Relaxed surfaces of Hf3TiC4 (R-3m)

Miller indices refer to the conventional cell with roughly a = 3.2 Å, c = 31.5 Å. A slab's termination, or an adsorbate's site, needn't be the most stable one. Unless it was free, the lattice is the bulk crystal's, which may come from another functional.

A (01-18) slab (16 C, 12 Hf and 4 Ti atoms), relaxed in RPBE:
32
Lattice="3.2611 0 0 0 13.0097 0 0 0 22.0165" pbc="T T F"
C 0 3.236 7.494
C 0 12.916 7.475
Hf 1.631 1.574 7.571
C 0 6.522 7.641
C 0 9.583 7.57
Hf 1.631 11.244 7.597
Hf 1.631 4.892 7.651
Ti 1.631 8.029 7.778
C 1.631 1.579 9.815
C 1.631 11.289 9.845
Hf 0 12.937 9.847
Hf 0 3.237 9.86
C 1.631 4.88 9.89
Ti 0 6.424 9.913
C 1.631 7.985 9.871
Hf 0 9.64 9.889
Hf 1.631 1.597 12.128
C 0 3.251 12.145
Ti 1.631 4.813 12.103
C 0 6.357 12.126
Hf 1.631 7.999 12.156
C 0 9.657 12.201
Hf 1.631 11.309 12.169
C 0 12.957 12.172
Ti 0 3.208 14.238
C 1.631 1.654 14.446
C 1.631 4.715 14.375
Hf 0 6.345 14.365
Hf 0 9.663 14.445
Hf 0 13.002 14.419
C 1.631 8 14.523
C 1.631 11.331 14.541

A (01-18) slab with H added as an adsorbate (32 C, 1 H, 24 Hf and 8 Ti atoms), relaxed in RPBE with the first 32 atoms held:
65
Lattice="6.5221 0 0 0 13.0097 0 0 0 22.0165" pbc="T T F"
C 0 3.236 6.244
C 3.261 3.236 6.244
C 0 12.916 6.225
C 3.261 12.916 6.225
Hf 1.631 1.574 6.321
Hf 4.892 1.574 6.321
C 0 9.583 6.32
C 3.261 9.583 6.32
Hf 1.631 11.244 6.347
Hf 4.892 11.244 6.347
Hf 1.631 4.892 6.401
Hf 4.892 4.892 6.401
C 0 6.522 6.391
C 3.261 6.522 6.391
Ti 1.631 8.029 6.528
Ti 4.892 8.029 6.528
C 1.631 1.579 8.565
C 4.892 1.579 8.565
Hf 0 3.237 8.61
Hf 3.261 3.237 8.61
C 1.631 4.88 8.64
C 4.892 4.88 8.64
C 1.631 7.985 8.621
C 4.892 7.985 8.621
Hf 0 9.64 8.639
Hf 3.261 9.64 8.639
C 1.631 11.289 8.595
C 4.892 11.289 8.595
Hf 0 12.937 8.597
Hf 3.261 12.937 8.597
Ti 0 6.424 8.663
Ti 3.261 6.424 8.663
Ti 4.892 4.829 10.837
Hf 1.631 1.603 10.898
Hf 4.892 1.592 10.876
C 0 3.249 10.905
C 3.261 3.249 10.905
Ti 1.631 4.822 10.856
C 3.262 6.356 10.881
C 6.521 6.356 10.881
Hf 1.631 7.999 10.903
Hf 4.892 7.999 10.904
Hf 1.631 11.301 10.92
Hf 4.892 11.293 10.909
C 0.005 12.959 10.94
C 3.256 12.959 10.94
C 3.262 9.655 10.955
C 6.521 9.655 10.955
Ti 3.312 3.242 12.967
Ti 6.471 3.242 12.967
C 1.631 4.73 13.127
C 4.892 4.717 13.123
Hf 0.004 6.354 13.117
Hf 3.257 6.354 13.117
C 1.631 1.639 13.247
C 4.892 1.655 13.192
Hf 0.002 9.652 13.195
Hf 3.259 9.652 13.195
Hf 3.288 12.958 13.164
Hf 6.495 12.958 13.164
C 1.631 8.002 13.275
C 4.892 8.001 13.274
C 1.631 11.321 13.287
C 4.892 11.324 13.293
H 1.631 1.968 14.322

A (01-18) slab with N added as an adsorbate (32 C, 24 Hf, 1 N and 8 Ti atoms), relaxed in RPBE with the first 32 atoms held:
65
Lattice="6.5221 0 0 0 13.0097 0 0 0 22.0165" pbc="T T F"
C 0 3.236 6.244
C 3.261 3.236 6.244
C 0 12.916 6.225
C 3.261 12.916 6.225
Hf 1.631 1.574 6.321
Hf 4.892 1.574 6.321
C 0 9.583 6.32
C 3.261 9.583 6.32
Hf 1.631 11.244 6.347
Hf 4.892 11.244 6.347
Hf 1.631 4.892 6.401
Hf 4.892 4.892 6.401
C 0 6.522 6.391
C 3.261 6.522 6.391
Ti 1.631 8.029 6.528
Ti 4.892 8.029 6.528
C 1.631 1.579 8.565
C 4.892 1.579 8.565
Hf 0 3.237 8.61
Hf 3.261 3.237 8.61
C 1.631 4.88 8.64
C 4.892 4.88 8.64
C 1.631 7.985 8.621
C 4.892 7.985 8.621
Hf 0 9.64 8.639
Hf 3.261 9.64 8.639
C 1.631 11.289 8.595
C 4.892 11.289 8.595
Hf 0 12.937 8.597
Hf 3.261 12.937 8.597
Ti 0 6.424 8.663
Ti 3.261 6.424 8.663
Ti 4.892 4.836 10.82
Hf 1.631 1.598 10.891
Hf 4.892 1.586 10.879
C 0 3.255 10.904
C 3.261 3.255 10.904
Ti 1.631 4.822 10.85
C 3.262 6.357 10.876
C 6.521 6.357 10.876
Hf 1.631 8 10.899
Hf 4.892 8.005 10.899
Hf 1.631 11.31 10.93
Hf 4.892 11.3 10.908
C 0 12.96 10.937
C 3.261 12.96 10.937
C 3.267 9.655 10.95
C 6.517 9.655 10.95
Ti 3.356 3.279 12.968
Ti 6.427 3.279 12.968
C 1.631 4.71 13.139
C 4.892 4.719 13.105
Hf 0.008 6.367 13.114
Hf 3.253 6.367 13.114
C 4.892 1.666 13.181
Hf 0.001 9.645 13.191
Hf 3.26 9.645 13.191
Hf 3.308 12.928 13.203
Hf 6.475 12.928 13.203
C 1.631 1.707 13.289
C 1.631 7.989 13.262
C 4.892 7.975 13.274
C 1.631 11.262 13.25
C 4.892 11.32 13.322
N 1.631 1.018 14.37

A (01-18) slab with N added as an adsorbate (32 C, 24 Hf, 1 N and 8 Ti atoms), relaxed in RPBE with the first 32 atoms held:
65
Lattice="6.5221 0 0 0 13.0097 0 0 0 22.0165" pbc="T T F"
C 0 3.236 6.244
C 3.261 3.236 6.244
C 0 12.916 6.225
C 3.261 12.916 6.225
Hf 1.631 1.574 6.321
Hf 4.892 1.574 6.321
C 0 9.583 6.32
C 3.261 9.583 6.32
Hf 1.631 11.244 6.347
Hf 4.892 11.244 6.347
Hf 1.631 4.892 6.401
Hf 4.892 4.892 6.401
C 0 6.522 6.391
C 3.261 6.522 6.391
Ti 1.631 8.029 6.528
Ti 4.892 8.029 6.528
C 1.631 1.579 8.565
C 4.892 1.579 8.565
Hf 0 3.237 8.61
Hf 3.261 3.237 8.61
C 1.631 4.88 8.64
C 4.892 4.88 8.64
C 1.631 7.985 8.621
C 4.892 7.985 8.621
Hf 0 9.64 8.639
Hf 3.261 9.64 8.639
C 1.631 11.289 8.595
C 4.892 11.289 8.595
Hf 0 12.937 8.597
Hf 3.261 12.937 8.597
Ti 0 6.424 8.663
Ti 3.261 6.424 8.663
Hf 4.892 1.578 10.85
Hf 1.631 1.592 10.882
C 3.266 3.245 10.91
C 6.517 3.245 10.91
Ti 1.631 4.819 10.88
Ti 4.892 4.826 10.854
C 3.267 6.358 10.89
C 6.517 6.358 10.89
Hf 1.631 7.998 10.916
Hf 4.892 8.002 10.902
Hf 1.631 11.309 10.912
Hf 4.892 11.304 10.912
C 0.001 12.959 10.922
C 3.26 12.959 10.922
C 3.266 9.663 10.952
C 6.517 9.663 10.952
Ti 3.355 3.155 12.983
Ti 6.428 3.155 12.983
C 1.63 4.683 13.118
C 4.892 4.721 13.112
C 1.63 1.665 13.209
C 4.892 1.677 13.166
Hf 3.298 6.41 13.157
Hf 6.485 6.41 13.157
C 1.631 8.079 13.237
Hf 0 9.684 13.193
Hf 3.261 9.684 13.193
Hf 0.009 12.989 13.168
Hf 3.252 12.989 13.168
C 4.892 8.021 13.304
C 1.63 11.356 13.277
C 4.892 11.37 13.291
N 1.631 5.255 14.279
